Relaxed structures from a DFT study of Sb on Zn's site in ZnO (P63mc)

They can include metastable forms, forms that only their symmetry keeps from distorting, and reference structures, such as a clean host or a free molecule. Many lattices were held, and may come from another functional. Learned potentials proposed many of the starting structures, and made any amorphous part.

A supercell with the defect (70 O, 1 Sb and 69 Zn atoms, charge +2, net moment 1 μB), relaxed in HSE06:
140
Lattice="0 11.2078 -5.2115 8.0885 -8.4059 -5.2115 -8.0885 -8.4059 -5.2115" pbc="T T T"
O 0.002 -9.336 -13.665
O 0.009 -3.733 -13.646
Zn 0 -7.477 -13.014
Zn -1.613 -4.676 -13.015
Zn 1.618 -4.67 -13.002
Zn -3.218 -1.885 -13.037
Zn 0.007 -1.858 -13.002
Zn 3.228 -1.858 -13.002
O 0.01 -13.079 -11.057
O -1.604 -10.278 -11.056
O 1.618 -10.283 -11.059
O -3.215 -7.478 -11.051
O -3.232 -1.857 -11.062
O -4.855 0.942 -11.064
O 0.008 -7.478 -11.047
O 3.227 -7.478 -11.048
O -1.613 -4.669 -11.047
O 1.618 -4.672 -11.041
O 0.004 -1.865 -11.033
O 3.231 -1.865 -11.033
O -1.62 0.942 -11.048
O 1.618 0.934 -11.026
O 4.855 0.942 -11.048
Zn -0.08 -14.894 -10.364
Zn -1.622 -12.132 -10.416
Zn 1.617 -12.126 -10.396
Zn 0.01 -9.342 -10.417
Zn -1.593 -6.533 -10.43
Zn 1.618 -6.538 -10.415
Zn -3.217 -3.718 -10.437
Zn 0.005 -3.734 -10.418
Zn 3.231 -3.734 -10.418
Zn -4.846 -0.945 -10.425
Zn -1.615 -0.929 -10.428
Zn 1.618 -0.932 -10.398
Zn 4.851 -0.929 -10.428
Zn -6.471 1.774 -10.371
Zn -3.229 1.862 -10.41
Zn 0.001 1.866 -10.407
Zn 3.235 1.866 -10.407
Zn 6.464 1.862 -10.409
O -3.234 -9.341 -8.451
O -4.828 -6.519 -8.458
O -1.6 -6.53 -8.45
O -6.471 -3.736 -8.457
O -3.22 -3.723 -8.457
O 6.457 -3.724 -8.457
O -4.855 -0.93 -8.454
O -1.633 4.661 -8.452
O 1.618 4.667 -8.453
O 4.869 4.661 -8.451
O -1.609 -12.145 -8.444
O 1.618 -12.139 -8.433
O 0.005 -9.34 -8.441
O 3.23 -9.339 -8.441
O 1.618 -6.535 -8.441
O 4.837 -6.53 -8.45
O 0.001 -3.736 -8.442
O 3.235 -3.736 -8.442
O -1.621 -0.927 -8.449
O 1.618 -0.93 -8.406
O 4.857 -0.928 -8.449
O -6.471 1.875 -8.441
O -3.249 1.87 -8.444
O -0.003 1.869 -8.414
O 3.239 1.869 -8.413
O 6.485 1.871 -8.444
O -4.862 4.673 -8.434
Zn -4.762 -10.36 -7.805
Zn -1.592 -10.284 -7.813
Zn 1.617 -10.271 -7.794
Zn 4.827 -10.284 -7.812
Zn -3.122 -7.51 -7.799
Zn 0.02 -7.476 -7.813
Zn 3.216 -7.476 -7.812
Zn -1.607 -4.663 -7.819
Zn 1.618 -4.669 -7.823
Zn 4.843 -4.663 -7.818
Zn -4.829 -4.548 -7.797
Zn -0.016 -1.875 -7.837
Zn 3.252 -1.875 -7.837
Zn -6.471 -1.844 -7.819
Zn -3.233 -1.849 -7.821
Zn 6.468 -1.85 -7.821
Zn -4.853 0.93 -7.803
Zn -1.636 0.932 -7.832
Zn 1.618 0.939 -7.826
Zn 4.872 0.932 -7.832
Zn -3.24 3.73 -7.804
Zn -0.004 3.754 -7.839
Zn 3.24 3.754 -7.84
Zn -1.636 6.521 -7.826
Zn 1.618 6.526 -7.827
O -6.472 -7.47 -5.886
O -1.621 6.549 -5.851
O 0.001 9.348 -5.853
O -3.249 -7.476 -5.848
O -0.004 -7.479 -5.834
O 3.239 -7.479 -5.834
O 6.484 -7.476 -5.847
O -4.864 -4.673 -5.846
O -1.635 -4.679 -5.843
O 1.618 -4.675 -5.843
O 4.871 -4.679 -5.843
O -3.249 -1.872 -5.844
O -0.02 -1.881 -5.841
O 3.256 -1.881 -5.841
O -1.637 0.928 -5.838
O 1.619 0.936 -5.774
O -3.24 3.737 -5.835
O -0.004 3.76 -5.845
O 3.239 3.761 -5.845
O 1.618 6.554 -5.849
Zn 1.618 -0.987 -5.357
Zn -0.044 1.897 -5.351
Zn 3.281 1.898 -5.351
Zn -4.775 -6.488 -5.153
Zn -1.608 -6.54 -5.212
Zn 1.618 -6.543 -5.223
Zn 4.843 -6.54 -5.212
Zn -0.007 -3.761 -5.234
Zn 3.243 -3.761 -5.234
Zn -3.232 -3.726 -5.204
Zn -4.863 -0.936 -5.206
Zn -1.638 -0.942 -5.227
Zn 4.873 -0.942 -5.227
Zn -3.26 1.873 -5.218
Zn -1.636 4.688 -5.226
Zn 1.618 4.692 -5.232
Zn -0.007 7.461 -5.213
O -0.005 -3.762 -3.251
O 3.241 -3.762 -3.251
O 1.616 -0.974 -3.252
O -3.244 -3.739 -3.233
O -1.62 -0.936 -3.24
O -0.023 1.884 -3.245
Sb 1.619 0.928 -2.664
Zn -0.092 -1.955 -2.593
Zn -1.731 0.895 -2.587
Zn -0.023 3.857 -2.585
